Relaxed structures: F-43m NbRuSb(110) on P3121 B2O3(01-11)

3 cells of NbRuSb(110) on 2 of B2O3(01-11), with [1-10] along [2-1-10]; the film is strained by −0.6% and −2.4% in the plane and +1.6% along its normal. The learned potential PET-MAD placed the film on the substrate, for up to three pairs of terminations. DFT then relaxed up to 6 Å on each side of the interface, with the rest of the substrate held and the rest of the film rigid, and the same atoms of each slab alone.

The strained slab of F-43m NbRuSb(110) alone (33 Nb, 33 Ru and 33 Sb atoms), relaxed in r2SCAN+rVV10:
99
Lattice="4.3238 0 0 0 18.0125 0 0 0 35.84" pbc="T T F"
Sb 1.317 3.329 6.673
Sb 1.317 9.333 6.673
Sb 1.317 15.337 6.673
Ru 3.479 5.013 7.048
Ru 3.479 11.017 7.048
Ru 3.48 17.021 7.048
Nb 1.317 0.465 7.062
Nb 1.317 6.47 7.062
Nb 1.317 12.474 7.062
Nb 3.48 3.563 9.035
Nb 3.479 9.568 9.035
Nb 3.48 15.572 9.035
Ru 1.317 1.996 9.082
Ru 1.317 8.001 9.082
Ru 1.317 14.005 9.082
Sb 3.479 0.536 9.154
Sb 3.479 6.54 9.154
Sb 3.479 12.545 9.154
Nb 1.317 0.521 11.318
Sb 1.318 3.504 11.287
Ru 3.479 5.029 11.312
Nb 1.317 6.525 11.318
Sb 1.318 9.508 11.287
Ru 3.479 11.034 11.312
Nb 1.317 12.529 11.318
Sb 1.318 15.512 11.287
Ru 3.48 17.038 11.312
Sb 3.479 0.503 13.507
Ru 1.317 2.025 13.505
Nb 3.48 3.521 13.502
Sb 3.479 6.508 13.507
Ru 1.317 8.029 13.505
Nb 3.48 9.525 13.502
Sb 3.479 12.512 13.507
Ru 1.317 14.033 13.505
Nb 3.48 15.529 13.502
Nb 1.318 0.519 15.71
Sb 1.317 3.506 15.714
Ru 3.479 5.027 15.713
Nb 1.318 6.523 15.71
Sb 1.317 9.51 15.714
Ru 3.479 11.031 15.713
Nb 1.318 12.527 15.71
Sb 1.317 15.514 15.714
Ru 3.479 17.035 15.713
Sb 3.479 0.503 17.922
Ru 1.317 2.025 17.921
Nb 3.48 3.521 17.918
Sb 3.479 6.508 17.922
Ru 1.317 8.029 17.921
Nb 3.48 9.525 17.918
Sb 3.479 12.512 17.922
Ru 1.317 14.033 17.921
Nb 3.48 15.529 17.918
Nb 1.318 0.519 20.126
Sb 1.317 3.506 20.131
Ru 3.479 5.027 20.129
Nb 1.318 6.523 20.126
Sb 1.317 9.51 20.131
Ru 3.479 11.031 20.129
Nb 1.318 12.527 20.126
Sb 1.317 15.514 20.131
Ru 3.479 17.035 20.129
Sb 3.479 0.503 22.339
Ru 1.317 2.025 22.337
Nb 3.48 3.521 22.334
Sb 3.479 6.508 22.339
Ru 1.317 8.029 22.337
Nb 3.48 9.525 22.334
Sb 3.479 12.512 22.339
Ru 1.317 14.033 22.337
Nb 3.48 15.529 22.334
Nb 1.318 0.508 24.513
Ru 3.478 5.02 24.52
Nb 1.318 6.512 24.513
Ru 3.478 11.024 24.52
Nb 1.318 12.516 24.513
Ru 3.478 17.029 24.52
Sb 1.316 3.498 24.558
Sb 1.316 9.502 24.558
Sb 1.316 15.506 24.558
Sb 3.478 0.513 26.688
Ru 1.315 1.979 26.742
Sb 3.478 6.517 26.688
Ru 1.315 7.983 26.742
Sb 3.478 12.521 26.688
Ru 1.315 13.987 26.742
Nb 3.478 3.53 26.799
Nb 3.478 9.534 26.799
Nb 3.478 15.539 26.799
Nb 1.317 0.465 28.802
Ru 3.48 5.022 28.8
Nb 1.317 6.47 28.802
Ru 3.48 11.026 28.8
Nb 1.317 12.474 28.802
Ru 3.48 17.031 28.8
Sb 1.316 3.394 29.108
Sb 1.316 9.398 29.108
Sb 1.316 15.402 29.108
